Relaxed surfaces of Sr4Mg3 (I4/mmm)

Miller indices refer to the conventional cell with roughly a = 4.1 Å, c = 33.1 Å. A slab's termination, or an adsorbate's site, needn't be the most stable one. Unless it was free, the lattice is the bulk crystal's, which may come from another functional.

A (001) slab (3 Mg and 4 Sr atoms), relaxed in r2SCAN with the first 2 atoms held:
7
Lattice="4.1008 0 0 0 4.1008 0 0 0 28.8629" pbc="T T F"
Sr 2.05 2.05 13.613
Sr 0 0 16.884
Sr 0 0 7.783
Mg 2.05 2.05 9.942
Mg 0 0 11.391
Mg 2.05 2.05 19.035
Sr 0 0 21.123

A (110) slab (12 Mg and 16 Sr atoms), relaxed in r2SCAN:
28
Lattice="5.7994 0 0 -2.8997 16.7338 0 0 0 24.0992" pbc="T T F"
Sr 2.9 2.17 7.563
Sr 0 5.482 7.602
Sr 2.9 11.252 7.602
Sr 0 14.563 7.563
Mg 0 0 7.906
Mg 2.9 7.695 7.873
Mg 0 9.039 7.873
Mg 2.9 0 10.384
Sr 0 2.171 10.601
Sr 2.9 5.355 10.57
Sr 0 11.379 10.57
Sr 2.9 14.563 10.601
Mg 0 7.608 10.665
Mg 2.9 9.126 10.665
Mg 2.9 7.608 13.434
Mg 0 9.126 13.434
Sr 2.9 2.171 13.498
Sr 0 5.355 13.529
Sr 2.9 11.379 13.529
Sr 0 14.563 13.498
Mg 0 0 13.715
Mg 2.9 0 16.193
Mg 0 7.695 16.226
Mg 2.9 9.039 16.226
Sr 0 2.17 16.536
Sr 2.9 5.482 16.498
Sr 0 11.252 16.498
Sr 2.9 14.563 16.536

A (1 0 11) slab (15 Mg and 20 Sr atoms), relaxed in r2SCAN with the first 14 atoms held:
35
Lattice="4.1008 0 0 -2.0504 28.0843 0 0 0 28.6555" pbc="T T F"
Sr 0 11.989 12.632
Sr 2.05 24.721 12.587
Mg 0 2.117 13.091
Mg 2.05 14.911 13.129
Mg 0 27.704 13.166
Sr 0 17.832 13.625
Sr 2.05 5.1 13.671
Sr 2.05 21.428 15.03
Sr 0 8.696 15.076
Mg 2.05 26.908 15.535
Mg 2.05 11.617 15.572
Mg 0 24.411 15.61
Sr 2.05 1.807 16.114
Sr 0 14.539 16.069
Sr 0 3.163 7.755
Mg 2.05 5.934 8.548
Mg 0 8.258 8.481
Sr 2.05 11.404 8.849
Sr 0 15.197 10.159
Sr 2.05 27.987 10.188
Mg 2.05 2.856 10.707
Mg 0 5.304 10.764
Mg 2.05 18.128 10.791
Sr 0 21.127 11.211
Sr 2.05 8.321 11.346
Sr 2.05 18.293 17.447
Sr 0 5.386 17.487
Mg 2.05 23.766 17.834
Mg 0 21.418 17.892
Mg 2.05 8.318 18.072
Sr 0 11.229 18.497
Sr 0 26.607 18.588
Sr 0 2.118 19.917
Mg 2.05 5.09 20.324
Sr 0 7.957 20.937

A (114) slab (12 Mg and 16 Sr atoms), relaxed in r2SCAN:
28
Lattice="5.7994 0 0 2.8997 17.7103 0 0 0 25.5558" pbc="T T F"
Sr 5.799 5.396 7.651
Sr 2.9 14.959 7.812
Mg 2.9 7.295 8.675
Mg 5.799 16.835 8.948
Mg 5.799 8.562 9.112
Sr 5.799 1.235 9.24
Sr 2.9 10.784 9.47
Sr 2.9 4.153 10.379
Sr 5.799 13.826 10.65
Mg 5.799 6.227 11.223
Mg 2.9 15.964 11.192
Mg 2.9 7.692 11.737
Sr 2.9 0.121 12.258
Sr 5.799 9.826 12.427
Sr 5.799 3.136 13.129
Sr 2.9 12.841 13.298
Mg 2.9 5.27 13.819
Mg 5.799 6.736 14.333
Mg 5.799 14.708 14.364
Sr 2.9 16.846 14.906
Sr 2.9 8.81 15.177
Sr 2.9 2.178 16.086
Sr 5.799 11.727 16.316
Mg 5.799 4.401 16.444
Mg 2.9 13.838 16.608
Mg 2.9 5.667 16.881
Sr 5.799 15.714 17.744
Sr 5.799 7.567 17.905
